Relaxed structures from a DFT study of the aqueous cleavage of the Si-H bond of Si(OH)-H on an edge of a ten-atom cage cut from silicon and capped with H, as on a (100) face (a cluster model of silicon) by water; 3 further explicit waters

They can include metastable forms and fragments. Learned potentials proposed many of the starting structures.

The reactants' complex (24 H, 5 O and 10 Si atoms, singlet), relaxed in B3LYP-D4 in a continuum of water:
39
pbc="F F F"
O -0.396 2.606 0.003
Si 0.937 1.609 -0.055
H 2.072 2.462 0.393
Si 1.39 0.814 -2.223
Si 3.429 -0.353 -2.172
Si 3.283 -2.172 -0.696
Si 1.577 -3.615 -1.414
Si -0.468 -2.464 -1.457
Si -0.292 -0.657 -2.944
Si -0.96 -1.673 0.699
Si 0.735 -0.217 1.415
Si 2.77 -1.391 1.456
O -2.449 1.467 3.442
O -2.779 1.812 -0.802
O -4.191 1.054 1.387
O -0.989 3.582 2.505
H -1.282 2.261 -0.32
H 1.497 1.961 -3.173
H 4.524 0.561 -1.74
H 3.759 -0.843 -3.54
H 4.585 -2.902 -0.671
H 1.892 -4.134 -2.774
H 1.481 -4.781 -0.492
H -1.551 -3.383 -1.915
H 0.028 -1.157 -4.31
H -1.599 0.057 -3.023
H -1.058 -2.827 1.636
H -2.275 -0.98 0.693
H 0.42 0.277 2.789
H 3.859 -0.499 1.942
H 2.67 -2.542 2.397
H -1.819 0.736 3.545
H -1.901 2.234 3.138
H -3.316 1.506 -0.024
H -2.76 1.062 -1.415
H -4.944 1.639 1.559
H -3.578 1.186 2.156
H -1.518 4.39 2.428
H -0.786 3.314 1.577

The products' complex (24 H, 5 O and 10 Si atoms, singlet), relaxed in B3LYP-D4 in a continuum of water:
39
pbc="F F F"
O -2.791 0.548 0.408
Si -1.369 0.267 -0.378
H 0.895 3.93 -2.093
Si 0.427 1.099 0.909
Si 0.265 0.122 3.037
Si 0.397 -2.216 2.855
Si 2.456 -2.794 1.885
Si 2.633 -1.822 -0.245
Si 2.5 0.51 -0.018
Si 0.883 -2.615 -1.593
Si -1.191 -2.064 -0.641
Si -1.33 -3.034 1.492
O -3.153 3.157 0.951
O -1.46 1.064 -1.835
O 0.576 0.968 -3.57
O -2.313 3.695 -1.603
H -2.967 1.489 0.685
H 0.327 2.583 1.032
H 1.362 0.603 3.923
H -1.028 0.504 3.671
H 0.295 -2.832 4.21
H 3.574 -2.318 2.747
H 2.564 -4.276 1.775
H 3.941 -2.194 -0.859
H 2.685 1.162 -1.345
H 3.603 0.978 0.867
H 0.992 -2.029 -2.96
H 0.996 -4.094 -1.731
H -2.296 -2.57 -1.508
H -1.217 -4.516 1.393
H -2.652 -2.72 2.102
H -2.485 3.489 1.572
H -2.862 3.479 0.061
H 1.283 3.339 -1.811
H 1.351 1.412 -3.188
H 0.87 0.056 -3.728
H -0.69 1.012 -2.466
H -2.019 2.773 -1.791
H -3.052 3.854 -2.21

An intermediate (24 H, 5 O and 10 Si atoms, singlet), relaxed in B3LYP-D4 in a continuum of water:
39
pbc="F F F"
O -2.599 -0.964 -0.156
Si -1.625 0.062 -1.132
H -2.174 1.247 -1.875
Si -1.505 1.574 0.873
Si -0.594 3.679 0.352
Si 1.646 3.413 -0.286
Si 2.86 2.58 1.54
Si 1.888 0.573 2.273
Si -0.359 0.946 2.824
Si 1.952 -0.95 0.492
Si 0.721 -0.212 -1.369
Si 1.715 1.824 -2.009
O -1.315 -3.545 -2.406
O -1.544 -2.728 1.555
O -2.003 -1.045 -2.524
O -0.463 -4.194 -0.187
H -3.072 -1.63 -0.681
H -2.892 1.912 1.357
H -0.662 4.669 1.469
H -1.323 4.303 -0.795
H 2.257 4.695 -0.749
H 2.863 3.58 2.647
H 4.283 2.349 1.156
H 2.672 0.034 3.425
H -0.9 -0.332 3.382
H -0.429 1.939 3.939
H 1.474 -2.284 0.958
H 3.37 -1.141 0.063
H 1.068 -1.171 -2.468
H 3.135 1.584 -2.404
H 1.027 2.373 -3.214
H -0.844 -3.889 -1.158
H -2.104 -4.065 -2.621
H -1.911 -1.974 1.018
H -0.916 -2.333 2.18
H -1.733 -0.674 -3.378
H -1.591 -2.567 -2.466
H -0.873 -3.582 0.559
H 0.5 -4.054 -0.181

A reactant or product on its own (16 H, 2 O and 10 Si atoms, singlet), relaxed in B3LYP-D4 in a continuum of water:
28
pbc="F F F"
O 3.555 0.359 -0.351
Si 2.045 0.842 -0.855
O 2.138 2.064 -1.981
Si 0.986 1.76 1.022
Si -1.147 2.486 0.368
Si -2.376 0.683 -0.498
Si -2.572 -0.973 1.155
Si -0.442 -1.725 1.794
Si 0.789 0.082 2.65
Si 0.649 -2.627 -0.079
Si 0.848 -0.983 -1.741
Si -1.282 -0.225 -2.367
H 4.084 -0.214 -0.927
H 2.368 1.843 -2.897
H 1.786 2.905 1.55
H -1.023 3.558 -0.659
H -1.868 3.056 1.539
H -3.735 1.155 -0.897
H -3.371 -2.116 0.63
H -3.288 -0.421 2.339
H -0.577 -2.775 2.846
H 0.098 0.624 3.853
H 2.142 -0.377 3.068
H -0.129 -3.788 -0.594
H 2 -3.118 0.308
H 1.57 -1.532 -2.928
H -2.09 -1.351 -2.914
H -1.156 0.807 -3.433
